Relaxed point defects in Ga2MoO6 (P42/mnm)

Each is one defect in a periodic cell, named by the atoms that it adds and removes. Nearby atoms may have rearranged, and its site needn't be the most stable one. Unless it was free, the lattice is the bulk crystal's, which may come from another functional.

One interstitial O atom (Ga16Mo8O49), relaxed in r2SCAN with the lattice free:
73
Lattice="-0.0002 -9.2134 -0.0087 -4.5792 -4.5984 8.8554 -18.4003 0.0164 17.6762" pbc="T T T"
Mo -0.017 -4.427 0.021
O -0.905 -8.295 1.373
O -0.901 -3.692 1.47
Mo -2.51 -6.93 4.379
O -3.767 -5.511 4.399
Mo -2.3 -2.455 4.364
O -3.655 -0.962 4.396
O -3.217 -7.785 5.839
Ga -4.713 -4.486 5.841
O -3.199 -3.213 5.83
O -6.033 -1.405 5.83
Ga -4.556 -9.403 5.864
O -5.296 -8.289 7.405
O -5.496 -3.699 7.43
Ga -6.76 -2.261 7.395
Ga -6.882 -6.651 7.485
O -5.991 -10.486 8.836
Mo -9.082 -9.259 8.81
O -7.826 -3.174 8.817
O -7.797 -7.84 8.861
O -5.908 -5.988 8.896
O -8.298 -5.488 10.245
Ga -6.787 -11.476 10.267
O -8.325 -10.098 10.269
O -10.116 -8.32 10.251
Ga -6.918 -6.815 10.303
O -10.092 -3.695 10.251
O -7.867 -12.36 11.786
O -10.609 -10.661 11.842
Ga -9.336 -9.161 11.8
O -7.812 -7.843 11.837
O -10.648 -5.973 11.825
Ga -9.177 -4.751 11.806
O -12.824 -10.087 13.204
O -10.189 -8.238 13.235
O -10.106 -3.711 13.224
Mo -11.414 -11.586 13.27
Mo -11.689 -6.905 13.253
O -12.96 -5.489 13.27
O -12.925 -3.08 14.344
Ga -14.146 -4.64 14.646
O -10.619 -10.541 14.651
Ga -13.806 -9.375 14.664
O -12.43 -7.763 14.679
O -15.264 -6.095 14.689
O -11.782 -12.656 15.08
O -12.905 -10.079 16.231
O -14.677 -8.313 16.225
Ga -16.127 -6.794 16.241
O -14.718 -3.717 16.249
Ga -15.982 -2.264 16.225
O -12.937 -5.503 16.255
O -15.164 -10.513 17.663
Mo -18.262 -9.218 17.671
Mo -13.828 -9.025 17.678
O -16.98 -7.838 17.657
O -15.133 -5.994 17.704
O -17.004 -3.142 17.701
Ga -15.941 -11.48 19.122
O -17.503 -10.071 19.104
Ga -16.142 -6.811 19.136
O -17.494 -5.466 19.071
Ga -18.446 -9.091 20.636
O -16.976 -7.775 20.621
Ga -18.383 -4.73 20.647
O -17.018 -12.348 20.669
O -19.791 -10.629 20.694
O -19.839 -5.997 20.677
O -19.514 -8.318 22.016
O -19.323 -3.709 22.093
O -19.846 -5.999 23.503
O -22.084 -10.099 25.107
O -22.125 -5.462 25.078
